Relaxed surfaces of OsP2 (Pnnm)

Miller indices refer to the conventional cell with roughly a = 5.1 Å, b = 5.9 Å, c = 2.9 Å. A slab's termination, or an adsorbate's site, needn't be the most stable one. Unless it was free, the lattice is the bulk crystal's, which may come from another functional.

A (101) slab (10 Os and 20 P atoms), relaxed in r2SCAN:
30
Lattice="5.8893 0 0 0 5.9088 0 0 0 25.4085" pbc="T T F"
P 3.771 3.725 7.295
P 0.827 5.139 7.295
Os 1.614 3.031 7.692
Os 4.559 5.832 7.692
P 2.345 0.771 7.881
P 5.289 2.183 7.881
P 2.229 3.718 9.759
P 5.174 5.145 9.759
Os 2.938 0.016 10.164
Os 5.883 2.938 10.164
P 0.73 0.746 10.57
P 3.675 2.208 10.57
P 0.754 3.699 12.281
P 3.698 5.164 12.281
Os 1.478 0 12.704
Os 4.422 2.954 12.704
P 5.147 0.744 13.127
P 2.202 2.21 13.127
P 5.17 3.701 14.839
P 2.225 5.162 14.839
Os 2.962 2.971 15.245
Os 0.018 5.892 15.245
P 3.671 0.764 15.649
P 0.726 2.191 15.649
P 3.556 3.726 17.528
P 0.611 5.137 17.528
Os 4.286 0.076 17.716
Os 1.342 2.878 17.716
P 2.129 0.77 18.113
P 5.074 2.184 18.113

A (110) slab (8 Os and 16 P atoms), relaxed in r2SCAN:
24
Lattice="2.9428 0 0 0 7.8063 0 0 0 29.5465" pbc="T T F"
P 0 5.655 7.696
P 1.471 1.63 8.274
Os 0 3.381 9.004
Os 1.471 7.17 8.983
P 1.471 4.987 9.901
P 0 7.754 10.736
P 0 2.203 11.024
P 1.471 4.971 12.104
Os 1.471 2.758 12.835
Os 0 6.666 12.849
P 1.471 0.551 13.652
P 0 3.31 14.624
P 0 5.552 14.923
P 1.471 0.504 15.895
Os 0 2.196 16.697
Os 1.471 6.104 16.712
P 1.471 3.891 17.443
P 0 6.659 18.523
P 0 1.108 18.81
P 1.471 3.875 19.645
Os 0 5.481 20.543
Os 1.471 1.692 20.563
P 1.471 7.232 21.273
P 0 3.207 21.85

A (001) slab (20 Os and 40 P atoms), relaxed in r2SCAN:
60
Lattice="5.9088 0 0 0 10.2026 0 0 0 29.094" pbc="T T F"
P 2.185 4.298 7.224
P 3.723 5.905 7.224
Os 0 5.101 7.258
P 5.153 3.422 8.579
P 0.756 6.78 8.579
Os 2.882 2.682 8.734
Os 3.027 7.52 8.734
P 0.811 1.78 8.821
P 5.098 8.423 8.821
P 3.686 0.849 9.991
P 2.223 9.354 9.991
Os 0 0 10.071
P 2.199 4.278 10.183
Os 0 5.101 10.175
P 3.71 5.924 10.183
P 0.784 1.718 11.616
Os 2.977 2.543 11.624
P 5.177 3.378 11.616
P 0.732 6.825 11.616
Os 2.932 7.659 11.624
P 5.125 8.485 11.616
Os 0 0 13.039
P 3.702 0.827 13.056
P 2.21 4.265 13.084
Os 0 5.101 13.095
P 3.699 5.937 13.084
P 2.207 9.376 13.056
P 0.754 1.717 14.547
Os 2.954 2.551 14.547
P 5.154 3.385 14.547
P 0.754 6.818 14.547
Os 2.954 7.652 14.547
P 5.154 8.486 14.547
Os 0 0 15.999
P 3.699 0.836 16.01
P 2.207 4.275 16.038
P 3.702 5.928 16.038
P 2.21 9.367 16.01
Os 0 5.101 16.055
P 0.732 1.724 17.478
Os 2.932 2.558 17.47
P 5.125 3.383 17.478
P 0.784 6.819 17.478
Os 2.977 7.644 17.47
P 5.177 8.479 17.478
Os 0 0 18.919
P 3.71 0.823 18.911
P 2.199 9.379 18.911
Os 0 5.101 19.023
P 2.223 4.253 19.103
P 3.686 5.95 19.103
P 5.098 3.321 20.273
P 0.811 6.881 20.273
Os 3.027 2.419 20.36
Os 2.882 7.784 20.36
P 0.756 1.679 20.515
P 5.153 8.524 20.515
Os 0 0 21.836
P 3.723 0.804 21.87
P 2.185 9.399 21.87

A (010) slab (6 Os and 12 P atoms), relaxed in r2SCAN:
18
Lattice="2.9428 0 0 0 5.1013 0 0 0 30.6544" pbc="T T F"
P 0 0.826 7.149
Os 1.471 2.485 8.076
P 0 4.269 8.675
P 1.471 1.727 10.152
Os 0 0.012 10.906
P 1.471 3.408 11.649
P 0 0.842 13.103
Os 1.471 2.558 13.849
P 0 4.278 14.603
P 1.471 1.727 16.052
Os 0 0.007 16.806
P 1.471 3.393 17.552
P 0 0.857 19.005
Os 1.471 2.562 19.748
P 0 4.278 20.502
P 1.471 1.719 21.98
Os 0 5.036 22.578
P 1.471 3.377 23.505
